Relaxed structures from a DFT study of interstitial H in amorphous In-Ga-Zn oxide (In:Ga:Zn = 2:3:1)

They can include metastable forms and reference structures, such as a clean host or a free molecule. Learned potentials proposed many of the starting structures, and made any amorphous part.

A periodic cell (Ga36HIn24O102Zn12, charge +1), relaxed in r2SCAN:
175
Lattice="12.9229 0 0 0 12.9229 0 0 0 12.9229" pbc="T T T"
O 7.489 8.489 0.047
O 3.521 2.347 0.072
Zn 12.556 3.458 0.058
Ga 2.863 4.102 0.178
Zn 6.072 4.568 0.506
O 1.842 7.657 0.528
O 8.651 2.676 0.638
Ga 9.441 4.333 0.708
O 8.031 5.573 0.716
Zn 1.191 11.332 0.652
O 1.194 4.441 0.785
Zn 10.438 11.609 0.946
Ga 12.087 8.854 1.007
O 6.279 1.202 1.089
O 5.77 10.959 1.064
O 3.806 12.555 1.076
Ga 2.769 1.086 1.228
Ga 2.851 9.064 1.2
O 1.153 0.268 1.295
O 11.681 2.145 1.258
O 4.536 8.467 1.288
O 10.422 9.647 1.253
Ga 7.045 12.338 1.275
O 3.957 4.931 1.42
Zn 4.721 6.659 1.45
O 8.84 12.796 1.635
In 6.474 9.124 1.809
Ga 7.377 2.433 1.913
In 0.989 6.235 1.855
O 12.061 7.235 1.878
O 0.142 10.182 1.878
Ga 12.601 0.847 2.144
O 6.33 3.9 2.263
O 9.672 4.479 2.6
O 2.832 10.301 2.582
O 11.408 12.39 2.617
Zn 7.787 5.862 2.715
O 6.335 7.157 2.693
O 8.13 10.04 2.711
O 3.228 2.025 2.767
Zn 11.146 3.129 2.769
O 12.494 4.618 2.886
Ga 9.649 9.103 2.904
In 4.502 11.521 2.889
In 4.284 3.806 3.171
O 6.481 12.379 3.165
In 11.02 6.114 3.332
H 3.561 1.314 3.422
O 1.983 7.203 3.44
O 9.289 7.297 3.393
In 9.598 0.3 3.518
O 0.42 1.865 3.569
O 7.97 1.93 3.613
Ga 12.394 10.721 3.58
Ga 0.783 3.656 3.868
O 5.671 9.865 3.9
O 2.401 4.441 4.039
Zn 2.397 9.313 4.121
O 10.827 9.847 4.154
O 4.192 0.292 4.311
Zn 7.346 10.869 4.282
O 10.597 2.005 4.366
O 4.695 5.731 4.415
In 6.229 1.011 4.498
In 5.497 7.87 4.51
O 7.51 5.153 4.641
Ga 2.901 6.211 4.691
O 12.83 12.128 4.749
O 5.397 2.964 4.78
In 8.945 3.432 4.762
O 0.591 9.625 4.772
O 12.218 6.389 4.998
O 8.559 12.275 5.048
O 10.067 5.12 5.298
O 3.602 8.208 5.289
In 12.547 1.236 5.409
Ga 5.904 4.619 5.417
O 0.036 3.561 5.626
In 8.589 6.738 5.609
O 8.635 8.84 5.666
In 0.503 7.776 5.808
O 2.849 10.82 5.757
Ga 1.166 11.484 5.952
In 3.499 1.016 6.095
Ga 11.724 4.995 6.204
O 2.082 6.166 6.342
O 6.519 7.568 6.329
In 10.53 9.521 6.273
O 1.472 0.513 6.409
O 6.153 0.626 6.544
O 8.031 3.151 6.689
O 3.278 2.968 6.759
Ga 3.386 9.36 6.797
Ga 8.606 12.122 6.881
In 1.567 4.176 6.991
O 7.098 10.943 6.992
O 5.523 5.021 7.125
O 12.01 8.457 7.188
O 11.671 0.97 7.295
Ga 7.471 9.088 7.257
O 10.196 11.293 7.348
O 1.751 8.596 7.409
O 10.846 3.765 7.456
O 0.142 11.042 7.454
O 12.802 5.639 7.566
O 8.696 6.033 7.647
Ga 5.484 11.878 7.647
Ga 7.105 1.774 7.681
Ga 9.094 4.233 7.818
Ga 5.704 6.668 7.935
O 4.666 10.178 7.878
O 3.82 12.909 7.884
O 8.614 0.708 7.991
O 4.064 7.574 8.101
Ga 2.336 6.85 8.244
O 9.135 9.038 8.187
Ga 11.997 12.314 8.245
Zn 1.819 1.041 8.366
Ga 11.858 2.519 8.353
O 0.752 2.74 8.401
Ga 0.24 9.402 8.434
In 4.352 3.718 8.453
O 2.567 4.963 8.74
O 6.686 8.071 8.84
O 6.194 2.763 8.906
O 6.026 12.818 9.151
Ga 12.463 6.084 9.312
Ga 9.833 10.518 9.278
In 8.893 7.305 9.385
O 0.553 12.894 9.425
O 11.621 9.795 9.536
Ga 9.606 0.822 9.61
O 3.257 2.115 9.58
O 8.993 3.832 9.604
O 5.363 5.423 9.638
O 0.998 7.215 9.603
In 4.838 9.015 9.639
O 10.75 12.289 9.636
Ga 4.276 0.507 9.757
O 1.492 9.837 9.822
O 10.947 6.926 9.936
O 8.201 11.23 9.886
O 11.048 2.006 9.953
O 12.521 4.51 10.218
In 1.543 3.563 10.279
In 7.057 4.156 10.294
Ga 1.508 11.561 10.424
O 3.247 12.107 10.597
Zn 10.669 3.96 10.674
Ga 7.118 12.674 10.675
O 8.322 1.178 10.839
O 7.952 6.097 10.81
O 3.633 7.733 10.828
Ga 11.228 8.545 10.838
O 9.426 8.978 10.864
Ga 4.322 6.05 11.056
O 5.656 10.226 11.068
In 12.345 0.609 11.345
O 5.346 0.424 11.446
O 3.021 4.774 11.421
In 1.656 8.391 11.401
In 7.733 10.027 11.603
O 0.612 2.319 11.707
O 6.051 3.387 11.941
O 0.445 11.804 11.872
O 12.488 8.576 12.138
In 4.376 11.384 12.309
Ga 7.393 6.801 12.375
O 7.635 11.976 12.393
O 10.847 4.394 12.531
O 5.571 6.23 12.48
O 10.745 12.894 12.48
Ga 5.295 1.84 12.562
O 2.589 10.143 12.619
Zn 9.164 0.983 12.704

A periodic cell (Ga36HIn24O102Zn12, charge +1), relaxed in HSE06:
175
Lattice="12.9229 0 0 0 12.9229 0 0 0 12.9229" pbc="T T T"
O 3.534 2.358 0.081
Zn 12.559 3.497 0.072
O 7.409 8.465 0.063
Ga 2.862 4.11 0.185
Zn 6.101 4.55 0.484
O 1.809 7.701 0.517
O 8.662 2.681 0.667
Ga 9.438 4.34 0.727
O 8.024 5.572 0.727
Zn 1.23 11.355 0.682
O 1.195 4.49 0.774
Zn 10.46 11.641 0.941
O 6.299 1.179 1.043
Ga 12.091 8.867 0.993
O 3.79 12.544 1.047
O 5.753 10.963 1.069
Ga 2.786 1.091 1.226
Ga 2.857 9.077 1.179
O 10.432 9.671 1.24
O 1.166 0.293 1.334
O 11.72 2.175 1.282
O 4.516 8.449 1.312
Ga 7.048 12.325 1.254
O 3.918 4.946 1.443
Zn 4.748 6.644 1.461
O 8.839 12.8 1.626
In 0.998 6.266 1.842
In 6.441 9.125 1.806
Ga 7.361 2.409 1.906
O 12.074 7.252 1.875
O 0.128 10.205 1.877
Ga 12.614 0.87 2.172
O 6.272 3.839 2.227
O 9.703 4.507 2.605
O 2.831 10.306 2.574
O 11.407 12.425 2.624
Zn 7.845 5.966 2.713
O 6.329 7.178 2.722
O 8.111 10.019 2.692
O 3.243 2.02 2.768
Zn 11.166 3.157 2.787
O 12.516 4.646 2.915
Ga 9.645 9.115 2.868
In 4.498 11.53 2.861
O 6.457 12.412 3.147
In 4.278 3.807 3.166
In 11.044 6.143 3.333
H 3.567 1.318 3.422
O 1.984 7.197 3.431
O 9.318 7.311 3.355
In 9.59 0.321 3.503
O 0.417 1.882 3.61
O 7.958 1.938 3.612
Ga 12.381 10.733 3.576
Ga 0.789 3.674 3.895
O 5.652 9.88 3.885
O 2.414 4.429 4.074
Zn 2.384 9.324 4.12
O 10.815 9.854 4.13
Zn 7.326 10.898 4.227
O 4.191 0.293 4.318
O 10.586 2.012 4.358
O 4.688 5.751 4.409
In 6.212 1.029 4.501
In 5.484 7.897 4.523
O 7.515 5.159 4.625
In 8.944 3.446 4.739
Ga 2.896 6.216 4.686
O 5.398 2.98 4.775
O 0.575 9.632 4.786
O 12.812 12.133 4.76
O 12.185 6.437 5.023
O 8.58 12.245 5.001
O 10.066 5.118 5.309
O 3.59 8.226 5.294
In 12.538 1.239 5.425
Ga 5.897 4.643 5.392
O 0.037 3.589 5.643
In 8.583 6.694 5.649
O 8.658 8.761 5.699
In 0.491 7.789 5.844
O 2.81 10.815 5.787
Ga 1.124 11.454 5.962
In 3.434 0.973 6.071
Ga 11.729 5.019 6.21
In 10.512 9.53 6.225
O 2.08 6.179 6.337
O 6.503 7.558 6.323
O 1.443 0.491 6.45
O 6.319 0.57 6.517
O 8.081 3.153 6.675
O 3.246 2.918 6.766
Ga 3.358 9.353 6.817
Ga 8.533 12.144 6.832
In 1.582 4.189 6.979
O 7.082 10.896 6.979
O 5.512 5.008 7.107
O 11.985 8.51 7.181
O 11.702 1.035 7.317
Ga 7.479 9.05 7.272
O 10.097 11.263 7.29
O 1.719 8.601 7.443
O 10.871 3.817 7.492
O 0.103 11.07 7.482
O 12.82 5.68 7.555
Ga 5.507 11.835 7.647
Ga 7.156 1.786 7.651
O 8.676 6.014 7.671
Ga 9.108 4.229 7.825
O 3.92 12.921 7.828
Ga 5.672 6.654 7.923
O 4.637 10.161 7.901
O 8.636 0.699 7.993
O 4.041 7.562 8.102
O 9.102 9.009 8.24
Ga 2.321 6.844 8.254
Ga 12.104 12.426 8.286
Zn 1.863 1.106 8.392
Ga 11.883 2.586 8.394
O 0.776 2.777 8.413
In 4.353 3.687 8.424
Ga 0.17 9.434 8.455
O 2.577 4.947 8.725
O 6.655 8.035 8.833
O 6.201 2.747 8.86
Ga 9.855 10.58 9.134
O 6.058 12.738 9.166
Ga 12.459 6.083 9.304
In 8.873 7.27 9.414
O 0.613 0.015 9.461
Ga 9.637 0.825 9.597
O 3.3 2.082 9.565
O 8.972 3.797 9.599
O 5.336 5.392 9.625
O 1.018 7.166 9.639
In 4.851 8.996 9.644
O 11.524 9.764 9.567
O 10.782 12.302 9.564
Ga 4.322 0.475 9.733
O 10.944 6.898 9.914
O 1.396 9.846 9.854
O 8.281 11.174 9.929
O 11.068 2.007 9.965
O 12.494 4.486 10.167
In 1.542 3.611 10.275
In 7.032 4.137 10.266
Ga 1.534 11.567 10.451
O 3.288 12.059 10.546
Zn 10.64 3.972 10.682
Ga 7.158 12.615 10.678
O 8.354 1.119 10.841
O 7.908 6.042 10.809
O 3.629 7.731 10.824
Ga 11.145 8.505 10.863
Ga 4.318 6.044 11.048
O 9.328 8.697 11.027
O 5.682 10.196 11.064
O 5.355 0.407 11.433
In 12.394 0.662 11.391
O 3.014 4.77 11.423
In 1.633 8.384 11.393
In 7.763 9.965 11.602
O 0.635 2.372 11.71
O 6.07 3.362 11.922
O 0.504 11.875 11.9
O 12.453 8.577 12.123
In 4.402 11.374 12.284
Ga 7.392 6.79 12.364
O 7.634 11.909 12.39
O 10.782 0.009 12.474
Ga 5.296 1.827 12.538
O 10.831 4.396 12.537
O 5.561 6.205 12.479
O 2.606 10.155 12.603
Zn 9.182 1.001 12.703

A periodic cell (Ga36HIn24O102Zn12, charge -1), relaxed in r2SCAN:
175
Lattice="12.9229 0 0 0 12.9229 0 0 0 12.9229" pbc="T T T"
Zn 12.595 3.479 0.011
O 7.386 8.447 0.085
O 3.701 2.312 0.32
Ga 2.82 3.965 0.293
Zn 6.139 4.497 0.42
O 1.13 4.662 0.39
O 1.74 7.822 0.523
O 8.603 2.66 0.676
Ga 9.458 4.276 0.738
Zn 1.23 11.355 0.673
O 8.049 5.541 0.757
Zn 10.429 11.582 0.822
H 3.711 12.799 0.814
Ga 12.169 8.801 0.941
O 6.255 1.117 1.035
O 4.523 8.427 1.036
O 10.465 9.606 1.07
O 11.829 2.06 1.152
Ga 2.891 9.134 1.157
O 5.471 11.092 1.214
Ga 6.968 12.276 1.311
Zn 4.692 6.629 1.424
O 1.376 0.097 1.626
O 3.626 5.103 1.563
O 8.803 12.733 1.574
Ga 2.981 1.059 1.785
In 1.079 6.205 1.763
O 12.105 7.174 1.79
In 6.311 9.176 1.77
Ga 7.267 2.388 1.9
O 0.182 10.134 1.851
Ga 12.681 0.739 2.085
O 6.112 3.803 2.156
O 2.432 2.768 2.435
O 8.075 9.992 2.546
O 11.41 12.325 2.482
O 9.857 4.374 2.583
Ga 9.599 9.035 2.643
O 2.935 10.249 2.645
Zn 7.784 6.059 2.672
O 6.231 7.198 2.675
Zn 11.352 3.02 2.751
O 12.713 4.526 2.788
In 4.142 3.81 3.174
In 11.117 6.047 3.244
O 9.331 7.252 3.241
O 6.546 12.326 3.25
O 2.097 7.144 3.338
In 4.506 11.445 3.403
In 9.55 0.245 3.463
O 3.831 0.575 3.502
Ga 12.287 10.728 3.462
O 0.197 1.767 3.59
O 7.933 1.924 3.562
Ga 1.046 3.45 3.645
O 10.784 9.722 3.899
O 5.733 9.78 3.947
Zn 2.184 9.119 3.983
O 10.523 1.956 4.326
Zn 7.464 10.74 4.277
O 4.675 5.764 4.446
In 6.146 1.004 4.505
O 2.444 4.378 4.471
O 7.537 5.208 4.533
In 8.989 3.48 4.618
In 5.45 7.821 4.566
O 5.4 2.98 4.689
O 0.48 9.623 4.742
Ga 2.856 6.253 4.763
O 12.424 6.317 4.803
O 12.371 12.01 4.878
O 8.936 11.872 4.97
O 10.148 5.179 5.219
Ga 5.937 4.634 5.333
O 3.509 8.215 5.284
In 12.363 1.268 5.455
O 0.097 3.511 5.56
In 8.659 6.77 5.583
O 8.602 8.866 5.613
O 4.985 12.379 5.596
O 2.667 10.856 5.683
In 3.333 0.711 5.779
Ga 0.917 11.38 5.848
In 0.258 7.757 5.979
In 10.408 9.916 5.959
Ga 11.859 4.966 6.074
O 1.331 0.425 6.18
O 7.17 0.763 6.273
O 6.53 7.528 6.338
O 2.023 6.144 6.41
O 8.22 3.378 6.606
O 3.407 2.64 6.691
In 1.821 3.984 6.713
Ga 3.18 9.395 6.737
Ga 8.428 12.303 6.778
O 7.047 10.916 6.939
O 5.534 4.966 7.062
O 11.783 8.809 7.052
Ga 7.453 9.094 7.243
O 11.726 1.129 7.424
O 11.001 3.815 7.397
O 12.562 6.055 7.407
O 10.024 11.401 7.35
Ga 5.304 11.785 7.403
O 1.597 8.607 7.453
O 0.13 11.167 7.536
Ga 7.483 1.97 7.601
O 8.782 6.119 7.614
Ga 9.296 4.365 7.76
O 4.486 10.124 7.827
O 3.595 0.017 7.878
Ga 5.659 6.606 7.935
O 8.792 0.782 8.117
O 4.005 7.488 8.1
Zn 1.824 0.896 8.167
Ga 2.314 6.721 8.233
O 0.951 2.668 8.307
O 9.023 9.052 8.251
Ga 12.045 12.485 8.322
In 4.451 3.554 8.353
Ga 0.068 9.518 8.422
Ga 12.025 2.736 8.52
O 2.634 4.808 8.612
O 6.351 2.734 8.785
O 6.612 8.021 8.84
O 5.926 12.663 8.986
Ga 9.806 10.609 9.09
Ga 12.408 6.046 9.215
In 8.843 7.298 9.395
O 0.608 0.025 9.483
O 9.043 3.847 9.509
Ga 4.249 0.43 9.65
O 5.375 5.37 9.597
O 1.051 6.979 9.65
In 4.773 8.963 9.589
O 11.462 9.743 9.564
Ga 9.672 0.827 9.721
O 3.511 2.173 9.713
O 10.798 12.277 9.663
O 12.422 4.309 9.824
O 1.326 9.821 9.874
O 8.234 11.181 9.94
O 11.093 2.016 10.04
O 10.93 6.84 9.957
In 1.757 3.468 10.197
In 7.09 4.125 10.216
Ga 1.48 11.558 10.481
O 3.237 12.053 10.573
Ga 7.071 12.594 10.569
Zn 10.622 3.982 10.672
O 7.945 6.02 10.824
O 3.611 7.652 10.833
O 8.281 1.086 10.878
Ga 11.108 8.479 10.859
Ga 4.325 5.956 11.045
O 5.62 10.142 11.038
O 9.292 8.653 11.052
In 1.613 8.296 11.347
O 5.359 0.363 11.361
In 12.356 0.697 11.386
O 3.15 4.605 11.471
O 0.682 2.377 11.636
In 7.714 9.934 11.577
O 6.171 3.298 11.874
O 0.442 11.898 11.943
O 12.463 8.526 12.058
In 4.411 11.398 12.257
Ga 7.4 6.771 12.375
O 7.449 11.835 12.405
O 10.686 12.92 12.407
Ga 5.297 1.801 12.474
O 10.834 4.359 12.513
O 5.579 6.139 12.481
O 2.617 10.262 12.629
Zn 9.073 0.953 12.726

A periodic cell (Ga36HIn24O102Zn12, charge -1), relaxed in HSE06:
175
Lattice="12.9229 0 0 0 12.9229 0 0 0 12.9229" pbc="T T T"
Zn 12.602 3.498 0.019
O 7.363 8.446 0.072
O 3.693 2.322 0.31
Ga 2.83 3.979 0.29
Zn 6.167 4.486 0.404
O 1.145 4.676 0.416
O 1.749 7.838 0.502
O 8.609 2.672 0.697
Zn 1.235 11.374 0.685
Ga 9.463 4.284 0.751
O 8.05 5.546 0.753
Zn 10.435 11.613 0.831
Ga 12.155 8.82 0.942
H 3.735 12.817 0.877
O 6.268 1.128 1.011
O 4.523 8.427 1.057
Ga 2.9 9.146 1.142
O 10.463 9.629 1.094
O 11.843 2.089 1.178
O 5.471 11.092 1.19
Ga 6.957 12.289 1.283
Zn 4.717 6.628 1.421
O 1.356 0.124 1.623
O 3.651 5.101 1.555
O 8.789 12.745 1.568
Ga 2.967 1.064 1.801
In 1.079 6.234 1.753
O 12.118 7.194 1.796
In 6.309 9.182 1.76
Ga 7.266 2.382 1.907
O 0.159 10.156 1.855
Ga 12.672 0.759 2.112
O 6.103 3.785 2.14
O 2.447 2.776 2.444
O 8.061 9.987 2.548
O 11.391 12.357 2.496
O 9.871 4.402 2.586
O 2.929 10.245 2.64
Zn 7.812 6.095 2.675
O 6.244 7.214 2.684
Ga 9.599 9.058 2.664
Zn 11.367 3.051 2.774
O 12.729 4.556 2.811
In 4.148 3.815 3.162
In 11.125 6.069 3.243
O 9.359 7.268 3.22
O 6.494 12.366 3.216
O 2.086 7.139 3.339
In 4.488 11.461 3.363
In 9.548 0.267 3.453
O 3.784 0.561 3.53
Ga 12.284 10.731 3.48
O 0.208 1.795 3.606
O 7.928 1.932 3.573
Ga 1.063 3.471 3.642
O 5.71 9.795 3.918
O 10.756 9.773 3.934
Zn 2.178 9.129 3.991
Zn 7.42 10.8 4.228
O 10.527 1.962 4.321
O 4.678 5.776 4.435
In 6.151 1.002 4.527
O 2.46 4.38 4.474
O 7.538 5.195 4.536
In 8.996 3.473 4.629
In 5.449 7.842 4.557
O 5.394 2.978 4.673
Ga 2.862 6.255 4.755
O 12.37 6.347 4.832
O 0.464 9.6 4.754
O 12.456 12.044 4.831
O 8.859 11.937 4.936
O 10.135 5.166 5.235
Ga 5.923 4.636 5.316
O 3.513 8.21 5.281
In 12.394 1.274 5.457
O 0.104 3.53 5.573
In 8.639 6.714 5.621
O 8.619 8.783 5.645
O 4.978 12.37 5.587
O 2.654 10.828 5.691
In 3.335 0.697 5.77
Ga 0.926 11.383 5.859
In 0.269 7.75 5.994
In 10.396 9.821 5.999
Ga 11.853 4.971 6.083
O 1.349 0.425 6.213
O 7.119 0.75 6.31
O 6.51 7.514 6.322
O 2.024 6.144 6.4
O 8.239 3.349 6.612
O 3.388 2.624 6.694
In 1.824 3.988 6.709
Ga 3.175 9.378 6.743
Ga 8.399 12.283 6.76
O 7.029 10.884 6.932
O 5.529 4.954 7.049
O 11.797 8.779 7.078
Ga 7.447 9.069 7.247
O 9.966 11.348 7.302
O 11.751 1.136 7.414
O 11.003 3.824 7.413
O 12.584 6.039 7.415
Ga 5.295 11.775 7.4
O 1.594 8.6 7.467
O 0.106 11.159 7.527
Ga 7.486 1.958 7.613
O 8.767 6.088 7.64
Ga 9.293 4.339 7.775
O 4.469 10.116 7.836
O 3.638 0.013 7.872
Ga 5.642 6.595 7.916
O 8.792 0.762 8.105
O 3.995 7.474 8.097
Zn 1.881 0.941 8.181
Ga 2.307 6.708 8.228
O 0.953 2.688 8.315
In 4.448 3.539 8.333
O 9.008 9.029 8.271
Ga 12.109 12.519 8.336
Ga 0.059 9.522 8.433
Ga 12.033 2.744 8.521
O 2.641 4.798 8.598
O 6.346 2.742 8.776
O 6.595 8.006 8.815
O 5.939 12.632 9.003
Ga 9.811 10.608 9.061
Ga 12.405 6.038 9.216
In 8.848 7.282 9.403
O 0.651 0.031 9.486
O 9.026 3.834 9.523
O 5.364 5.361 9.588
In 4.777 8.945 9.575
O 11.445 9.731 9.566
O 10.813 12.264 9.607
Ga 4.27 0.411 9.651
Ga 9.687 0.805 9.7
O 3.497 2.15 9.679
O 1.055 6.958 9.656
O 12.41 4.309 9.827
O 10.931 6.841 9.949
O 1.303 9.819 9.895
O 11.105 1.995 10.026
O 8.264 11.168 9.954
In 1.768 3.466 10.19
In 7.072 4.131 10.205
Ga 1.498 11.555 10.494
O 3.255 12.036 10.567
Ga 7.089 12.579 10.571
Zn 10.619 3.963 10.673
O 7.92 6.021 10.814
O 3.607 7.649 10.823
O 8.308 1.055 10.871
Ga 11.094 8.473 10.861
Ga 4.324 5.955 11.037
O 5.627 10.108 11.022
O 9.28 8.612 11.076
In 1.598 8.273 11.334
O 5.357 0.361 11.365
In 12.381 0.714 11.395
O 3.139 4.609 11.461
O 0.677 2.4 11.624
In 7.715 9.917 11.562
O 6.176 3.288 11.859
O 0.46 11.922 11.942
O 12.448 8.524 12.063
In 4.44 11.376 12.229
O 10.711 0.023 12.402
Ga 7.398 6.771 12.371
O 7.433 11.81 12.389
Ga 5.286 1.803 12.472
O 10.825 4.352 12.514
O 5.579 6.13 12.473
O 2.638 10.3 12.644
Zn 9.091 0.977 12.722

A periodic cell (Ga36In24O102Zn12), relaxed in r2SCAN:
174
Lattice="12.9229 0 0 0 12.9229 0 0 0 12.9229" pbc="T T T"
Zn 12.615 3.557 0.06
O 7.397 8.456 0.159
O 3.658 2.111 0.415
Ga 2.793 3.893 0.393
O 1.164 4.759 0.414
Zn 5.934 4.527 0.532
O 1.764 7.877 0.559
O 8.656 2.684 0.723
Zn 1.211 11.375 0.689
Ga 9.445 4.338 0.766
O 8.052 5.58 0.81
Zn 10.465 11.626 0.859
O 4.527 8.519 1.014
Ga 12.142 8.849 0.967
O 6.293 1.143 1.103
O 10.454 9.658 1.119
O 11.929 2.086 1.205
Ga 2.887 9.209 1.203
O 5.365 11.218 1.234
Zn 4.656 6.724 1.393
Ga 6.974 12.298 1.352
O 3.911 5.003 1.452
O 1.475 0.162 1.568
O 8.829 12.757 1.594
In 1.031 6.281 1.795
In 6.297 9.237 1.805
Ga 7.325 2.418 1.945
O 12.082 7.241 1.855
O 0.187 10.168 1.872
Ga 2.86 1.284 1.978
Ga 12.764 0.77 2.158
O 6.209 3.83 2.264
O 2.389 3.034 2.359
O 11.478 12.37 2.514
O 9.853 4.408 2.618
O 8.061 10.053 2.572
Zn 11.331 3.067 2.725
Zn 7.745 6.066 2.707
O 6.2 7.231 2.686
Ga 9.582 9.081 2.694
O 2.924 10.285 2.71
O 12.684 4.569 2.81
In 4.208 3.894 3.246
In 11.087 6.09 3.296
O 2.189 7.113 3.325
O 9.308 7.295 3.287
O 6.527 12.348 3.266
In 9.619 0.269 3.479
O 3.776 0.644 3.46
Ga 12.329 10.72 3.523
In 4.483 11.482 3.487
O 0.423 1.752 3.649
O 7.995 1.925 3.616
Ga 1.013 3.552 3.719
Zn 2.207 9.129 4.047
O 5.734 9.799 3.96
O 10.756 9.812 3.952
O 10.624 1.989 4.315
Zn 7.457 10.789 4.311
O 2.474 4.383 4.533
O 4.717 5.735 4.499
In 6.251 1.005 4.571
O 7.555 5.196 4.574
In 5.478 7.83 4.583
In 9.036 3.487 4.663
O 5.4 2.943 4.757
Ga 2.9 6.266 4.811
O 12.428 6.328 4.84
O 0.473 9.57 4.767
O 12.517 12.046 4.871
O 8.869 11.996 4.991
O 10.153 5.198 5.258
O 3.536 8.189 5.309
Ga 5.984 4.595 5.399
In 12.46 1.285 5.479
O 4.953 12.383 5.525
O 0.102 3.541 5.58
In 8.643 6.765 5.627
O 8.614 8.858 5.66
O 2.691 10.789 5.693
In 3.393 0.804 5.823
Ga 0.994 11.421 5.919
In 0.297 7.744 6.027
In 10.435 9.841 6.037
Ga 11.849 4.977 6.112
O 1.416 0.436 6.287
O 7.035 0.71 6.45
O 6.542 7.516 6.354
O 2.055 6.165 6.451
O 8.208 3.334 6.644
O 3.393 2.683 6.772
In 1.809 4.036 6.778
Ga 3.223 9.361 6.781
Ga 8.432 12.307 6.824
O 7.046 10.908 6.947
O 5.573 4.93 7.12
O 11.818 8.764 7.127
Ga 7.47 9.091 7.282
O 10.002 11.37 7.348
O 11.774 1.145 7.435
O 10.987 3.827 7.436
O 12.625 6.007 7.443
Ga 5.337 11.803 7.417
O 1.632 8.601 7.511
O 0.149 11.157 7.569
Ga 7.476 1.956 7.706
O 8.764 6.092 7.652
Ga 9.27 4.338 7.812
O 4.526 10.117 7.848
O 3.767 0.036 7.868
Ga 5.691 6.578 7.954
O 4.036 7.473 8.104
O 8.827 0.786 8.154
Zn 1.99 1.025 8.275
O 0.949 2.727 8.339
Ga 2.33 6.74 8.292
O 9.035 9.045 8.306
In 4.459 3.563 8.434
Ga 12.177 12.544 8.37
Ga 12.026 2.748 8.544
Ga 0.093 9.514 8.477
O 2.65 4.837 8.687
O 6.341 2.708 8.9
O 6.641 7.978 8.854
Ga 9.867 10.618 9.102
O 6.001 12.599 9.085
Ga 12.411 6.033 9.243
In 8.836 7.272 9.433
O 0.725 0.07 9.513
O 9.029 3.818 9.564
O 5.367 5.336 9.646
In 4.795 8.907 9.587
O 11.48 9.723 9.614
O 10.881 12.281 9.649
Ga 4.334 0.399 9.694
O 3.435 2.087 9.676
O 1.038 6.985 9.688
Ga 9.721 0.8 9.76
O 12.425 4.31 9.882
O 1.342 9.823 9.93
O 10.928 6.814 9.969
O 8.35 11.185 10.036
O 11.128 2.013 10.075
In 1.735 3.512 10.246
In 7.084 4.114 10.325
Ga 1.54 11.566 10.511
O 3.321 11.976 10.552
Ga 7.138 12.57 10.637
Zn 10.617 3.984 10.713
O 3.584 7.606 10.831
O 8.335 1.066 10.937
O 7.952 6 10.879
Ga 11.116 8.44 10.884
O 5.716 10.016 11.026
Ga 4.311 5.915 11.093
O 9.307 8.561 11.129
O 5.363 0.339 11.439
In 12.414 0.745 11.435
In 1.604 8.274 11.378
O 3.197 4.497 11.547
In 7.799 9.898 11.628
O 0.723 2.425 11.723
O 6.108 3.311 11.983
O 0.478 11.929 11.952
O 12.459 8.51 12.101
In 4.53 11.262 12.18
O 10.737 0.029 12.434
Ga 7.405 6.778 12.426
O 5.585 6.18 12.484
O 7.402 11.779 12.456
Ga 5.317 1.77 12.558
O 10.842 4.376 12.555
O 2.664 10.359 12.687
Zn 9.149 1.008 12.778
